Relaxed structures from a DFT study of perovskite CaTiO3 with 1 Sc for Ti and 1 Ta for Ti in 8 formula units; lowest arrangement found, stress-free

They can include metastable forms, forms that only their symmetry keeps from distorting, and reference structures, such as a clean host or a free molecule. Many lattices were held, and may come from another functional. Learned potentials proposed many of the starting structures, and made any amorphous part.

A crystal, started in the perovskite structure (8 Ca, 24 O, 1 Sc, 1 Ta and 6 Ti atoms), relaxed in PBEsol with the lattice free:
40
Lattice="7.6768 -0.0907 -0.009 -0.0907 7.6981 0.0048 -0.009 0.0048 7.6482" pbc="T T T"
O 2.141 2.38 0.001
Ca 4.08 3.681 0.027
O 5.97 6.043 0.013
Ca 3.968 7.367 0.022
Ca 0.145 7.488 0.048
Ca 0.092 3.654 0.066
O 1.46 5.501 0.08
O 2.255 0.02 1.535
O -0.003 1.631 1.566
O 6.04 3.771 1.619
O 3.824 5.414 1.579
Ti 1.974 1.831 1.885
Ti 5.804 1.835 1.927
Ti 1.834 5.668 1.932
Ti 5.696 5.676 1.92
O 5.487 -0.064 2.18
O 3.828 2.184 2.227
O 1.587 3.822 2.274
O -0.047 6.079 2.254
O 2.327 6.011 3.742
Ca 7.436 -0.012 3.805
Ca 3.778 0.112 3.761
O 1.694 1.425 3.807
O 6.142 2.043 3.805
Ca 3.622 3.989 3.778
Ca 7.463 3.973 3.802
O 5.487 5.359 3.807
O 1.521 3.766 5.313
O 5.425 -0.031 5.435
O 3.848 2.254 5.379
O 7.56 6.068 5.404
Ta 1.919 1.898 5.722
Sc 1.879 5.752 5.73
Ti 5.736 1.783 5.758
Ti 5.74 5.622 5.771
O 6.107 3.768 6.023
O 2.333 0.046 6.15
O -0.01 1.558 6.078
O 3.879 5.365 6.083
O 5.355 1.66 7.628

A crystal, started in the perovskite structure (8 Ca, 24 O, 1 Sc, 1 Ta and 6 Ti atoms), relaxed in r2SCAN+rVV10 with the lattice free:
40
Lattice="7.6871 -0.0802 -0.0086 -0.0803 7.7022 0.0037 -0.0086 0.0037 7.661" pbc="T T T"
O 2.157 2.373 0
Ca 4.079 3.7 0.022
O 5.98 6.038 0.012
Ca 3.982 7.39 0.018
Ca 0.135 7.492 0.045
Ca 0.083 3.659 0.06
O 1.475 5.501 0.078
O 2.269 0.019 1.543
O 0.033 1.627 1.582
O 6.063 3.781 1.635
O 3.839 5.427 1.587
Ti 1.902 1.825 1.89
Ti 1.855 5.679 1.928
Ti 5.719 5.692 1.919
Ti 5.732 1.864 1.954
O 5.508 -0.056 2.179
O 3.87 2.186 2.233
O -0.037 6.077 2.247
O 1.613 3.82 2.271
O 2.316 6.011 3.746
Ca 7.455 0.002 3.804
Ca 3.778 0.097 3.768
O 1.716 1.434 3.815
O 6.163 2.051 3.815
Ca 3.633 3.989 3.788
Ca 7.488 3.982 3.801
O 5.498 5.382 3.812
O 1.532 3.763 5.326
O 3.862 2.259 5.401
O 7.575 6.081 5.418
O 5.433 -0.022 5.454
Ta 1.929 1.9 5.742
Sc 1.886 5.755 5.74
Ti 5.75 1.799 5.767
Ti 5.752 5.64 5.767
O 6.122 3.778 6.02
O 2.341 0.046 6.145
O 0.002 1.558 6.083
O 3.891 5.373 6.079
O 5.393 1.673 7.644

A crystal, started in the perovskite structure (8 Ca, 24 O, 1 Sc, 1 Ta and 6 Ti atoms), relaxed in LDA with the lattice free:
40
Lattice="7.6056 -0.0973 -0.0085 -0.0975 7.61 0.0046 -0.0085 0.0046 7.5727" pbc="T T T"
O 2.137 2.362 0.007
Ca 4.056 3.638 0.019
O 5.905 5.971 0.012
Ca 3.931 7.281 0.021
Ca 0.142 7.393 0.048
Ca 0.083 3.599 0.063
O 1.417 5.421 0.075
O 2.248 0.001 1.514
O 0.017 1.596 1.552
O 5.995 3.718 1.602
O 3.778 5.337 1.555
Ti 1.895 1.82 1.876
Ti 5.688 1.825 1.91
Ti 1.838 5.627 1.901
Ti 5.653 5.619 1.895
O 3.813 2.152 2.226
O -0.055 6.013 2.236
O 5.337 7.536 2.177
O 1.573 3.762 2.259
Ca 3.733 0.121 3.725
Ca 3.566 3.945 3.739
O 2.303 5.94 3.707
Ca 7.358 -0.004 3.759
O 1.682 1.386 3.77
O 6.11 2.016 3.778
Ca 7.389 3.943 3.756
O 5.421 5.278 3.771
O 1.495 3.718 5.241
O 3.82 2.224 5.318
O 7.484 5.993 5.336
O 5.37 -0.05 5.377
Ti 5.695 1.788 5.688
Ta 1.904 1.873 5.677
Ti 5.669 5.587 5.69
Sc 1.853 5.68 5.675
O -0.008 1.529 6.038
O 6.049 3.71 5.972
O 3.831 5.283 6.026
O 2.321 0.032 6.104
O 5.308 1.629 7.564
